Relaxed structures from a DFT study of an adlayer of CH3O on Ni-terminated δ-Ni2Si(100) (axes b < a < c)

They can include metastable forms and reference structures, such as a clean host or a free molecule. Learned potentials proposed many of the starting structures, and made any amorphous part.

A slab (C10H30Ni48O10Si24), relaxed in rev-vdW-DF2 with the first 32 atoms held:
122
Lattice="10.2355 0 0 -0.551 10.2207 0 0 0 25" pbc="T T F"
Ni 0.311 1.679 6
Ni 7.85 4.234 6
Ni 5.154 6.789 6
Ni 2.457 9.344 6
Ni 4.737 0.949 6.646
Ni 2.041 3.504 6.646
Ni 9.58 6.059 6.646
Ni 6.883 8.614 6.646
Si 9.008 0.055 6.872
Si 6.311 2.61 6.872
Si 3.615 5.165 6.872
Si 0.918 7.72 6.872
Si 2.542 1.332 7.232
Si -0.155 3.887 7.232
Si 7.384 6.443 7.232
Si 4.687 8.998 7.232
Ni 8.507 2.226 7.459
Ni 5.81 4.782 7.459
Ni 3.114 7.337 7.459
Ni 0.417 9.892 7.459
Ni 6.777 0.401 8.104
Ni 4.081 2.956 8.104
Ni 1.384 5.511 8.104
Ni 8.923 8.067 8.104
Ni 0.762 2.154 8.508
Ni 8.3 4.709 8.508
Ni 5.604 7.264 8.508
Ni 2.907 9.819 8.508
Ni 9.268 0.329 9.154
Ni 6.571 2.884 9.154
Ni 3.874 5.439 9.154
Ni 1.178 7.994 9.154
Si 9.845 6.334 9.242
Si 5.001 1.247 9.317
Si 2.296 3.761 9.496
Si 7.139 8.878 9.48
Si 3.41 7.572 9.742
Si 8.754 2.428 9.836
Si 5.99 5.068 9.816
Ni 7.648 6.666 9.842
Si 0.614 10.157 9.847
Ni 2.796 1.54 9.922
Ni 0.042 4.157 9.861
Ni 4.926 9.313 9.866
Ni 1.729 5.921 10.526
Ni 9.371 8.424 10.53
Ni 7.16 0.833 10.591
Ni 4.484 3.37 10.574
Ni 0.597 2.027 10.978
Ni 7.813 4.254 10.994
Ni 5.554 7.199 11.037
Ni 2.538 9.358 11.037
Ni 9.529 5.998 11.46
Ni 4.714 0.904 11.565
Si 1.006 7.855 11.792
Ni 7.326 8.937 11.811
Si 6.357 2.682 11.875
Ni 2.354 3.793 11.856
Ni 3.297 7.122 12.024
Ni 8.59 1.954 12.205
Si 0.095 4.016 12.226
Ni 5.369 4.956 12.189
Si 7.457 6.573 12.22
Ni -0.426 10.084 12.21
Si 2.6 1.523 12.264
Si 4.73 8.941 12.284
Ni 1.261 5.885 13.004
Ni 6.657 0.579 13.122
Ni 4.387 2.738 13.16
Ni 9.389 7.682 13.177
O 1.532 0.792 13.438
O 9.501 3.31 13.539
Si 3.438 5.366 13.627
O 6.656 5.888 13.594
Si 8.164 10.18 13.797
O 5.169 9.131 13.961
H 1.96 9.311 14.145
O 5.774 1.89 14.332
H 7.354 4.041 14.255
O 0.122 6.452 14.482
C 1.37 10.159 14.522
O 3.653 3.906 14.585
C 7.335 5.086 14.584
O 8.362 8.647 14.617
H 8.363 5.452 14.718
C 9.995 3.346 14.882
O 3.731 6.433 14.914
H 4.462 0.177 15.018
H 0.429 2.497 15.046
H 0.283 4.299 15.031
H 0.459 9.774 14.99
H 6.642 7.608 15.13
C 4.37 9.409 15.113
O 8.932 0.887 15.191
H 3.618 8.621 15.226
H 2.503 0.51 15.261
H 2.32 2.611 15.496
H 6.775 5.178 15.524
H 9.143 3.277 15.571
H 1.634 7.443 15.551
C 7.491 8.102 15.616
C 6.053 2.213 15.675
C 2.934 3.484 15.745
C 0.642 6.98 15.687
H 7.135 2.135 15.864
H 5.729 3.242 15.904
H 5.04 9.412 15.986
H 2.28 4.292 16.107
H -0.045 7.731 16.115
C 4.276 6.221 16.202
H 8.059 7.378 16.219
H 4.779 5.246 16.29
H 7.125 8.908 16.27
H 5.529 1.528 16.375
H 0.749 6.162 16.43
H 5.01 7.011 16.422
C 9.394 0.6 16.493
H 3.646 3.211 16.538
H 9.272 9.81 16.583
H -0.063 1.331 16.777
H 3.478 6.272 16.967
H 8.563 0.693 17.215

A slab (C10H30Ni48O10Si24), relaxed in rev-vdW-DF2 with the first 32 atoms held:
122
Lattice="10.2355 0 0 -0.551 10.2207 0 0 0 25" pbc="T T F"
Ni 0.311 1.679 6
Ni 7.85 4.234 6
Ni 5.154 6.789 6
Ni 2.457 9.344 6
Ni 4.737 0.949 6.646
Ni 2.041 3.504 6.646
Ni 9.58 6.059 6.646
Ni 6.883 8.614 6.646
Si 9.008 0.055 6.872
Si 6.311 2.61 6.872
Si 3.615 5.165 6.872
Si 0.918 7.72 6.872
Si 2.542 1.332 7.232
Si -0.155 3.887 7.232
Si 7.384 6.443 7.232
Si 4.687 8.998 7.232
Ni 8.507 2.226 7.459
Ni 5.81 4.782 7.459
Ni 3.114 7.337 7.459
Ni 0.417 9.892 7.459
Ni 6.777 0.401 8.104
Ni 4.081 2.956 8.104
Ni 1.384 5.511 8.104
Ni 8.923 8.067 8.104
Ni 0.762 2.154 8.508
Ni 8.3 4.709 8.508
Ni 5.604 7.264 8.508
Ni 2.907 9.819 8.508
Ni 9.268 0.329 9.154
Ni 6.571 2.884 9.154
Ni 3.874 5.439 9.154
Ni 1.178 7.994 9.154
Si 5.009 1.235 9.258
Si 9.85 6.346 9.257
Si 2.296 3.77 9.515
Si 7.138 8.88 9.516
Si 8.78 2.434 9.823
Si 5.984 5.067 9.827
Si 3.387 7.544 9.823
Si 0.591 10.177 9.826
Ni 2.809 1.557 9.851
Ni 0.052 4.176 9.866
Ni 7.651 6.667 9.851
Ni 4.894 9.286 9.867
Ni 7.184 0.809 10.586
Ni 4.499 3.351 10.564
Ni 1.791 5.919 10.585
Ni 9.34 8.462 10.564
Ni 0.674 2.047 11.003
Ni 7.827 4.283 10.972
Ni 5.516 7.157 11.005
Ni 2.433 9.395 10.972
Ni 4.696 0.895 11.469
Ni 9.539 6.005 11.468
Si 6.388 2.721 11.824
Si 0.995 7.832 11.822
Ni 2.426 3.745 11.903
Ni 7.267 8.855 11.905
Si 2.587 1.412 12.233
Ni 8.666 1.994 12.162
Si 0.134 4.001 12.216
Si 7.43 6.522 12.233
Ni 3.272 7.105 12.162
Si 4.974 9.11 12.22
Ni 5.22 4.923 12.255
Ni -0.175 10.035 12.253
Ni 6.64 0.709 13.04
Ni 1.248 5.821 13.04
Ni 4.517 2.551 13.184
Ni 9.363 7.662 13.182
O 9.466 3.367 13.523
O 4.064 8.482 13.525
O 1.727 0.739 13.591
O 6.576 5.846 13.592
Si 3.343 5.095 13.721
Si 8.185 10.206 13.719
H 7.277 3.981 14.226
H 1.872 9.094 14.228
O 5.467 1.319 14.482
O 0.072 6.423 14.48
O 3.615 3.591 14.607
C 7.205 5.013 14.592
O 8.468 8.704 14.607
C 1.796 10.126 14.595
H 3.352 0.289 14.822
H 8.214 5.397 14.808
C 9.951 3.371 14.871
C 4.535 8.495 14.878
H 0.388 2.524 15.014
H 0.231 4.323 15.047
H 5.219 7.658 15.029
O 8.911 0.931 15.112
O 3.525 6.04 15.113
H 5.033 9.455 15.059
H 7.066 7.367 15.334
H 2.234 2.251 15.369
H 9.093 3.28 15.549
H 6.578 5.047 15.494
H 3.671 8.388 15.546
H 1.159 10.157 15.49
C 5.97 1.874 15.687
H 7.068 1.944 15.672
C 2.87 3.072 15.711
C 0.57 6.97 15.693
H 1.668 7.03 15.687
C 7.705 8.177 15.695
H 5.563 2.884 15.86
H 0.168 7.981 15.867
H 2.238 3.861 16.144
H 7.075 8.966 16.132
C 9.426 0.656 16.397
H 4.622 4.823 16.422
C 4.055 5.765 16.391
H 9.44 9.933 16.436
H 5.667 1.23 16.539
H 3.564 2.7 16.48
H 0.254 6.323 16.539
H 8.387 7.788 16.466
H 10.1 1.474 16.707
H 4.73 6.584 16.695
H 8.603 0.601 17.132
H 3.24 5.706 17.136

A slab (C11H33Ni48O11Si24), relaxed in rev-vdW-DF2 with the first 32 atoms held:
127
Lattice="10.2355 0 0 -0.551 10.2207 0 0 0 25" pbc="T T F"
Ni 0.311 1.679 6
Ni 7.85 4.234 6
Ni 5.154 6.789 6
Ni 2.457 9.344 6
Ni 4.737 0.949 6.646
Ni 2.041 3.504 6.646
Ni 9.58 6.059 6.646
Ni 6.883 8.614 6.646
Si 9.008 0.055 6.872
Si 6.311 2.61 6.872
Si 3.615 5.165 6.872
Si 0.918 7.72 6.872
Si 2.542 1.332 7.232
Si -0.155 3.887 7.232
Si 7.384 6.443 7.232
Si 4.687 8.998 7.232
Ni 8.507 2.226 7.459
Ni 5.81 4.782 7.459
Ni 3.114 7.337 7.459
Ni 0.417 9.892 7.459
Ni 6.777 0.401 8.104
Ni 4.081 2.956 8.104
Ni 1.384 5.511 8.104
Ni 8.923 8.067 8.104
Ni 0.762 2.154 8.508
Ni 8.3 4.709 8.508
Ni 5.604 7.264 8.508
Ni 2.907 9.819 8.508
Ni 9.268 0.329 9.154
Ni 6.571 2.884 9.154
Ni 3.874 5.439 9.154
Ni 1.178 7.994 9.154
Si 4.995 1.231 9.334
Si 9.835 6.334 9.373
Si 7.154 8.858 9.372
Si 2.244 3.773 9.507
Si 8.773 2.486 9.748
Si 0.648 10.171 9.735
Si 6.014 5.059 9.788
Si 3.4 7.543 9.761
Ni 2.8 1.553 9.896
Ni 4.948 9.278 9.855
Ni 7.66 6.69 10.002
Ni 0.029 4.195 10.086
Ni 7.15 0.781 10.557
Ni 4.359 3.366 10.61
Ni 1.796 5.946 10.563
Ni 9.304 8.554 10.663
Ni 5.357 7.025 10.917
Ni 2.668 9.349 10.942
Ni 0.54 1.946 10.984
Ni 7.832 4.294 10.986
Ni 4.694 0.939 11.588
Ni 9.513 6.089 11.686
Si 1.112 7.818 11.667
Ni 6.969 8.665 11.679
Si 6.24 2.661 11.886
Ni 1.968 3.854 11.9
Ni 8.483 2.091 11.988
Ni 0.472 10.017 11.983
Ni 5.468 4.852 12.084
Ni 3.292 7.128 12.144
Si 2.591 1.7 12.235
Si 4.818 9.045 12.307
Si 8.452 10.184 12.437
Si -0.12 4.163 12.751
Si 7.679 6.832 12.824
Ni 6.685 0.611 13.031
Ni 4.211 2.932 13.171
Ni 1.323 6.119 13.195
Ni 9.773 8.039 13.235
Si 3.442 5.101 13.257
O 6.643 5.595 13.427
O 1.93 0.786 13.535
O 9.178 2.947 13.564
O 4.42 8.112 13.687
H 2.344 9.204 13.839
O 9.024 9.827 14.023
H 7.268 3.15 14.346
O 0.302 4.824 14.332
C 2.252 10.176 14.317
H 3.777 0.449 14.394
O 8.281 7.191 14.413
O 0.994 7.564 14.497
C 8.309 3.223 14.677
O 6.893 0.416 14.847
C 6.288 5.426 14.806
H 0.119 1.331 14.867
H 5.783 4.458 14.894
O 3.379 5.601 14.869
O 4.243 2.699 15.017
H 1.892 3.69 15.039
H 8.531 4.22 15.065
H 5.61 6.227 15.092
C 4.259 8.385 15.082
C 9.906 0.381 15.169
H 7.063 8.749 15.159
H 4.438 9.444 15.271
H 1.809 10.047 15.31
H 8.485 2.47 15.448
C 0.896 4.017 15.351
H 7.179 5.442 15.437
H 3.256 8.076 15.392
C 7.733 7.951 15.505
H 0.28 3.135 15.56
H 5.011 7.82 15.648
H 8.994 0.532 15.757
H 2.44 1.968 15.804
C 0.714 7.255 15.843
H -0.154 10.038 15.768
H 6.035 1.996 15.913
C 6.527 1.018 16.048
H -0.151 6.58 15.953
C 3.49 2.178 16.071
H 8.562 8.401 16.062
C 3.714 5.327 16.213
H 7.208 7.27 16.192
H 0.961 4.616 16.267
H 4.489 4.557 16.299
H 1.595 6.779 16.304
H 3.916 1.228 16.447
H 0.506 8.184 16.407
H 5.834 0.373 16.63
H 7.416 1.159 16.705
H 4.06 6.257 16.695
H 2.828 4.978 16.762
H 3.475 2.874 16.933

A slab (C11H33Ni48O11Si24), relaxed in rev-vdW-DF2 with the first 32 atoms held:
127
Lattice="10.2355 0 0 -0.551 10.2207 0 0 0 25" pbc="T T F"
Ni 0.311 1.679 6
Ni 7.85 4.234 6
Ni 5.154 6.789 6
Ni 2.457 9.344 6
Ni 4.737 0.949 6.646
Ni 2.041 3.504 6.646
Ni 9.58 6.059 6.646
Ni 6.883 8.614 6.646
Si 9.008 0.055 6.872
Si 6.311 2.61 6.872
Si 3.615 5.165 6.872
Si 0.918 7.72 6.872
Si 2.542 1.332 7.232
Si -0.155 3.887 7.232
Si 7.384 6.443 7.232
Si 4.687 8.998 7.232
Ni 8.507 2.226 7.459
Ni 5.81 4.782 7.459
Ni 3.114 7.337 7.459
Ni 0.417 9.892 7.459
Ni 6.777 0.401 8.104
Ni 4.081 2.956 8.104
Ni 1.384 5.511 8.104
Ni 8.923 8.067 8.104
Ni 0.762 2.154 8.508
Ni 8.3 4.709 8.508
Ni 5.604 7.264 8.508
Ni 2.907 9.819 8.508
Ni 9.268 0.329 9.154
Ni 6.571 2.884 9.154
Ni 3.874 5.439 9.154
Ni 1.178 7.994 9.154
Si 4.998 1.224 9.321
Si 9.833 6.339 9.361
Si 2.26 3.783 9.465
Si 7.152 8.848 9.453
Si 8.782 2.465 9.746
Si 6.024 5.064 9.776
Si 3.395 7.546 9.777
Si 0.628 10.181 9.765
Ni 2.801 1.569 9.867
Ni 4.918 9.263 9.859
Ni 0.052 4.197 10.043
Ni 7.663 6.674 10.054
Ni 7.129 0.74 10.536
Ni 4.396 3.358 10.576
Ni 1.79 5.966 10.589
Ni 9.349 8.504 10.606
Ni 2.575 9.402 10.939
Ni 0.558 1.977 10.984
Ni 7.859 4.234 10.96
Ni 5.411 7.058 10.973
Ni 4.694 0.9 11.569
Ni 9.532 6.051 11.664
Si 1.073 7.858 11.725
Si 6.268 2.585 11.845
Ni 2.041 3.8 11.81
Ni 7.098 8.701 11.798
Ni 8.494 1.962 11.974
Ni 5.58 4.794 12.055
Ni 3.269 7.206 12.122
Ni 0.349 10.029 12.068
Si 2.574 1.615 12.228
Si 4.875 9.025 12.307
Si -0.089 4.107 12.646
Si 7.639 6.726 12.771
Ni 6.744 0.528 13.038
Si 8.512 10.178 12.986
Ni 4.21 2.91 13.069
Si 3.503 5.117 13.072
Ni 1.321 6.141 13.197
Ni 9.598 8.037 13.208
O 9.082 3.02 13.442
O 6.754 5.417 13.456
O 1.89 0.803 13.59
O 4.343 8.133 13.67
H 2.146 9.177 14.039
H 3.824 0.356 14.217
O 0.481 4.624 14.218
O 8.134 7.266 14.379
C 2.248 10.213 14.362
H 7.328 3.015 14.526
O 0.739 7.479 14.53
O 9.271 0.358 14.607
C 8.398 3.177 14.694
O 3.324 5.623 14.684
O 6.22 0.657 14.79
C 6.3 5.341 14.817
H 0.628 2.652 14.851
O 4.369 2.869 14.909
H 2.132 3.577 14.926
H 5.8 4.372 14.938
H 5.588 6.148 14.991
H 6.823 8.789 14.963
C 1.052 3.634 15.084
H 8.6 4.179 15.085
C 4.157 8.323 15.077
H 3.125 8.062 15.34
H 4.4 9.361 15.326
H 2.532 0.075 15.42
H 8.764 2.416 15.389
C 7.485 8.031 15.4
H 0.062 9.482 15.404
H 7.149 5.424 15.503
C -0.005 0.14 15.619
H 4.839 7.662 15.623
H 0.651 1.014 15.723
H 9.757 6.303 15.781
C 0.4 6.967 15.813
H 8.254 8.514 16.006
H 7.81 0.522 16.129
C 6.742 0.775 16.072
H 4.303 1.199 16.149
C 3.947 2.238 16.071
H 0.812 3.906 16.125
C 3.512 5.361 16.062
H 6.912 7.365 16.058
H 2.842 2.213 16.185
H 1.25 6.404 16.222
H 4.466 4.863 16.264
H 6.62 1.81 16.455
H 2.717 4.72 16.461
H 0.182 7.802 16.502
H 3.483 6.319 16.605
H 9.157 10.217 16.582
H 6.198 0.11 16.781
H 4.343 2.783 16.955

A slab (C11H33Ni48O11Si24), relaxed in rev-vdW-DF2 with the first 32 atoms held:
127
Lattice="10.2355 0 0 -0.551 10.2207 0 0 0 25" pbc="T T F"
Ni 0.311 1.679 6
Ni 7.85 4.234 6
Ni 5.154 6.789 6
Ni 2.457 9.344 6
Ni 4.737 0.949 6.646
Ni 2.041 3.504 6.646
Ni 9.58 6.059 6.646
Ni 6.883 8.614 6.646
Si 9.008 0.055 6.872
Si 6.311 2.61 6.872
Si 3.615 5.165 6.872
Si 0.918 7.72 6.872
Si 2.542 1.332 7.232
Si -0.155 3.887 7.232
Si 7.384 6.443 7.232
Si 4.687 8.998 7.232
Ni 8.507 2.226 7.459
Ni 5.81 4.782 7.459
Ni 3.114 7.337 7.459
Ni 0.417 9.892 7.459
Ni 6.777 0.401 8.104
Ni 4.081 2.956 8.104
Ni 1.384 5.511 8.104
Ni 8.923 8.067 8.104
Ni 0.762 2.154 8.508
Ni 8.3 4.709 8.508
Ni 5.604 7.264 8.508
Ni 2.907 9.819 8.508
Ni 9.268 0.329 9.154
Ni 6.571 2.884 9.154
Ni 3.874 5.439 9.154
Ni 1.178 7.994 9.154
Si 4.983 1.241 9.311
Si 9.839 6.328 9.404
Si 7.158 8.858 9.36
Si 2.255 3.761 9.5
Si 3.399 7.544 9.743
Si 8.755 2.468 9.797
Si 6.031 5.072 9.766
Ni 4.956 9.301 9.837
Si 0.639 10.161 9.75
Ni 2.78 1.552 9.922
Ni 0.04 4.154 10.006
Ni 7.673 6.694 10.036
Ni 1.782 5.893 10.548
Ni 7.162 0.832 10.584
Ni 4.362 3.365 10.592
Ni 9.311 8.552 10.691
Ni 5.367 7.075 10.887
Ni 2.676 9.343 10.922
Ni 0.492 1.889 11.021
Ni 7.824 4.289 11.012
Ni 4.694 0.984 11.561
Si 1.125 7.769 11.641
Ni 9.51 5.975 11.712
Ni 6.974 8.734 11.654
Si 6.253 2.704 11.901
Ni 1.917 3.794 11.916
Ni 5.378 4.929 12.016
Ni 0.533 9.97 12.024
Ni 8.486 2.144 12.114
Ni 3.282 7.031 12.082
Si 4.822 9.129 12.211
Si 2.591 1.65 12.283
Si 8.499 10.213 12.417
Si 7.612 6.839 12.71
Si -0.152 4.024 12.876
Ni 6.684 0.62 13.048
Ni 4.23 2.918 13.149
Ni 1.327 6.028 13.172
Ni -0.401 7.956 13.224
Si 3.435 5.05 13.267
O 6.333 5.884 13.437
O 4.132 8.226 13.464
O 1.984 0.745 13.612
O 9.295 2.766 13.814
H 7.592 4.336 13.86
O 9.067 9.709 13.976
H 2.254 9.123 14.079
O 8.33 7.087 14.284
O 0.296 4.808 14.39
C 6.786 4.873 14.357
H 3.837 0.331 14.478
O 1.087 7.462 14.478
C 2.27 10.14 14.456
H 5.965 4.178 14.558
C 4.491 8.154 14.842
O 6.929 0.349 14.858
O 3.615 5.539 14.865
H 7.63 2.54 15.011
O 4.344 2.587 14.967
H 5.207 7.343 14.967
H 0.285 0.996 15.071
C 8.658 2.888 15.109
H 4.96 9.101 15.114
C 9.939 0.081 15.226
H 0.981 3.023 15.226
H 7.22 8.655 15.152
H 7.142 5.319 15.292
C 7.74 7.728 15.426
H 3.583 7.957 15.425
H 8.697 3.921 15.463
C 0.943 4.094 15.454
H 1.842 10.153 15.466
H 1.96 4.465 15.568
H 2.48 1.977 15.688
H 9.005 0.279 15.762
H 9.184 2.259 15.829
C 0.896 7.162 15.841
H -0.243 9.586 15.793
H 7.036 7.038 15.916
H 6.053 1.84 16.041
C 3.485 2.272 16.021
H -0.018 6.573 16.024
C 6.471 0.821 16.091
H 4.811 4.39 16.126
C 4.225 5.315 16.118
H 8.541 7.949 16.142
H 1.759 6.591 16.223
H 0.384 4.255 16.389
H 4.878 6.163 16.379
H 0.838 8.1 16.427
H 5.675 0.171 16.516
H 3.894 1.427 16.609
H 3.356 3.113 16.729
H 7.302 0.811 16.831
H 3.443 5.256 16.895

A slab (C11H33Ni48O11Si24), relaxed in rev-vdW-DF2 with the first 32 atoms held:
127
Lattice="10.2355 0 0 -0.551 10.2207 0 0 0 25" pbc="T T F"
Ni 0.311 1.679 6
Ni 7.85 4.234 6
Ni 5.154 6.789 6
Ni 2.457 9.344 6
Ni 4.737 0.949 6.646
Ni 2.041 3.504 6.646
Ni 9.58 6.059 6.646
Ni 6.883 8.614 6.646
Si 9.008 0.055 6.872
Si 6.311 2.61 6.872
Si 3.615 5.165 6.872
Si 0.918 7.72 6.872
Si 2.542 1.332 7.232
Si -0.155 3.887 7.232
Si 7.384 6.443 7.232
Si 4.687 8.998 7.232
Ni 8.507 2.226 7.459
Ni 5.81 4.782 7.459
Ni 3.114 7.337 7.459
Ni 0.417 9.892 7.459
Ni 6.777 0.401 8.104
Ni 4.081 2.956 8.104
Ni 1.384 5.511 8.104
Ni 8.923 8.067 8.104
Ni 0.762 2.154 8.508
Ni 8.3 4.709 8.508
Ni 5.604 7.264 8.508
Ni 2.907 9.819 8.508
Ni 9.268 0.329 9.154
Ni 6.571 2.884 9.154
Ni 3.874 5.439 9.154
Ni 1.178 7.994 9.154
Si 4.995 1.233 9.306
Si 9.831 6.341 9.412
Si 7.159 8.846 9.436
Si 2.268 3.775 9.467
Si 8.764 2.443 9.792
Si 6.038 5.065 9.761
Si 3.39 7.554 9.752
Ni 4.93 9.284 9.841
Si 0.623 10.175 9.77
Ni 2.792 1.569 9.883
Ni 0.052 4.169 9.966
Ni 7.667 6.667 10.098
Ni 7.146 0.775 10.566
Ni 4.41 3.355 10.572
Ni 1.771 5.929 10.557
Ni 9.335 8.504 10.643
Ni 5.38 7.082 10.922
Ni 2.595 9.402 10.927
Ni 0.546 1.973 11.006
Ni 7.852 4.211 11.007
Ni 4.711 0.943 11.551
Ni 9.504 5.902 11.72
Si 1.092 7.821 11.677
Ni 2.032 3.788 11.825
Ni 7.048 8.708 11.767
Si 6.292 2.629 11.887
Ni 5.51 4.878 12.014
Ni 8.524 1.966 12.079
Ni 3.247 7.142 12.07
Ni 0.393 10.006 12.077
Si 2.592 1.605 12.244
Si 4.853 9.084 12.229
Si 7.594 6.745 12.728
Si -0.08 3.934 12.777
Si 8.513 10.073 12.899
Ni 6.735 0.523 13.07
Ni 4.232 2.908 13.067
Si 3.51 5.105 13.1
Ni 1.33 6.027 13.136
Ni 9.711 7.945 13.185
O 6.364 5.79 13.515
O 4.085 8.273 13.502
O 1.902 0.801 13.606
O 9.262 2.763 13.694
H 7.675 4.268 13.89
H 3.829 0.351 14.27
O 0.553 4.565 14.289
O 8.269 7.137 14.31
H 2.083 9.215 14.3
C 6.873 4.781 14.417
C 2.791 0.06 14.473
O 0.888 7.394 14.473
H 6.067 4.072 14.65
O 8.65 10.216 14.569
O 3.527 5.625 14.694
O 6.293 0.677 14.847
O 4.429 2.872 14.897
C 4.273 8.237 14.915
H 7.702 2.487 15.016
H 0.99 2.655 15.019
C 8.758 2.769 15.049
H 2.328 3.797 15.056
H 6.967 8.584 15.064
C 1.253 3.703 15.204
H 5.023 7.484 15.16
H 4.607 9.232 15.224
H 7.264 5.239 15.333
H 0.141 9.316 15.289
C 7.55 7.72 15.4
H 3.314 7.973 15.376
H 2.545 0.313 15.51
H 8.898 3.762 15.492
C 9.671 10.114 15.536
H 0.546 0.835 15.62
H 9.303 2.037 15.644
H -0.275 6.285 15.828
C 0.629 6.914 15.785
H 6.877 6.974 15.847
C 3.962 5.39 16.017
C 6.784 0.536 16.141
C 4.115 2.276 16.107
H 4.994 5.02 16.057
H 1.488 6.321 16.132
H 7.836 0.224 16.175
H 4.405 1.216 16.155
H 0.971 3.988 16.231
H 8.274 8.032 16.163
H 3.032 2.334 16.358
H 3.317 4.661 16.523
H 0.503 7.767 16.476
H 9.206 9.903 16.515
H 3.899 6.338 16.575
H 6.701 1.495 16.694
H 5.644 10.013 16.724
H 4.656 2.798 16.926

A slab (C12H36Ni48O12Si24), relaxed in rev-vdW-DF2 with the first 32 atoms held:
132
Lattice="10.2355 0 0 -0.551 10.2207 0 0 0 25" pbc="T T F"
Ni 0.311 1.679 6
Ni 7.85 4.234 6
Ni 5.154 6.789 6
Ni 2.457 9.344 6
Ni 4.737 0.949 6.646
Ni 2.041 3.504 6.646
Ni 9.58 6.059 6.646
Ni 6.883 8.614 6.646
Si 9.008 0.055 6.872
Si 6.311 2.61 6.872
Si 3.615 5.165 6.872
Si 0.918 7.72 6.872
Si 2.542 1.332 7.232
Si -0.155 3.887 7.232
Si 7.384 6.443 7.232
Si 4.687 8.998 7.232
Ni 8.507 2.226 7.459
Ni 5.81 4.782 7.459
Ni 3.114 7.337 7.459
Ni 0.417 9.892 7.459
Ni 6.777 0.401 8.104
Ni 4.081 2.956 8.104
Ni 1.384 5.511 8.104
Ni 8.923 8.067 8.104
Ni 0.762 2.154 8.508
Ni 8.3 4.709 8.508
Ni 5.604 7.264 8.508
Ni 2.907 9.819 8.508
Ni 9.268 0.329 9.154
Ni 6.571 2.884 9.154
Ni 3.874 5.439 9.154
Ni 1.178 7.994 9.154
Si 9.823 6.33 9.212
Si 2.311 3.759 9.355
Si 5.01 1.188 9.48
Si 7.115 8.905 9.454
Si 8.777 2.459 9.746
Si 6.047 5.028 9.752
Si 3.373 7.628 9.806
Si 0.607 10.167 9.782
Ni 0.116 4.173 9.879
Ni 7.634 6.72 9.903
Ni 2.811 1.586 9.957
Ni 4.921 9.238 10.049
Ni 7.178 0.797 10.517
Ni 4.532 3.316 10.636
Ni 1.897 5.971 10.64
Ni 9.277 8.559 10.622
Ni 7.952 4.294 10.942
Ni 0.503 1.837 10.983
Ni 5.21 6.813 10.983
Ni 2.43 9.48 10.95
Ni 9.601 6.138 11.43
Ni 2.056 3.625 11.643
Ni 6.937 8.557 11.723
Ni 4.629 0.918 11.839
Si 0.894 7.775 11.82
Ni 8.538 2.086 12.017
Si 6.312 2.572 12.093
Ni 5.833 4.799 12.107
Si 3.641 5.228 12.075
Si -0.145 4.047 12.184
Si 7.433 6.321 12.232
Ni 3.074 7.539 12.239
Ni 0.292 9.93 12.252
Si 2.508 1.499 12.391
Si 8.399 10.12 12.768
Ni 6.786 0.537 12.882
Ni 3.99 3.07 13.144
Ni 1.2 5.677 13.078
Ni 9.266 7.948 13.222
O 9.257 3.348 13.505
O 5.626 8.84 13.516
O 3.193 5.91 13.634
O 5.936 3.353 13.693
Si 4.228 9.871 13.735
O 1.804 0.745 13.751
O 8.114 6.373 13.8
O 3.166 8.579 13.95
O 8.269 0.455 14.303
H 10.022 1.757 14.531
H 0.847 3.201 14.498
H 5.98 7.085 14.476
C 10.052 2.839 14.587
H 1.2 8.777 14.592
H 4.838 5.309 14.741
C 6.147 8.143 14.657
H 7.218 8.345 14.745
H 7.614 3.008 14.844
O 3.165 3.237 14.829
O 0.431 5.6 14.785
C 6.53 2.945 14.939
C 3.908 5.874 14.876
C 2.136 8.325 14.916
O 9.41 8.724 14.945
H 6.815 5.279 14.95
C 7.797 5.75 15.038
H 1.969 7.25 14.966
H 6.209 1.919 15.138
C 1.806 0.827 15.189
H 4.122 6.898 15.185
O 4.938 0.242 15.298
H 8.569 5.008 15.261
H 1.046 0.124 15.541
H 1.598 1.843 15.512
H 9.622 3.182 15.54
H 2.794 0.559 15.559
H 3.287 5.378 15.615
H 5.633 8.44 15.574
C 8.349 0.432 15.729
H 6.177 3.603 15.741
H 7.767 6.502 15.836
H 2.433 8.698 15.901
H 1.598 4.348 15.986
C 0.953 5.238 16.027
H 9.386 0.534 16.063
H 7.767 1.276 16.121
C 3.693 3.029 16.102
H 9.839 7.055 16.111
H 7.391 9.723 16.141
H 4.386 2.181 16.159
C 9.594 8.117 16.187
H 4.231 3.915 16.509
H 1.531 6.05 16.524
H 0.113 5.004 16.723
C 4.341 10.038 16.653
H 2.869 2.824 16.823
H 8.688 8.216 16.83
H 0.184 8.613 16.751
H 4.265 8.945 16.768
H 5.807 0.157 17.165
H 4.026 0.273 17.163
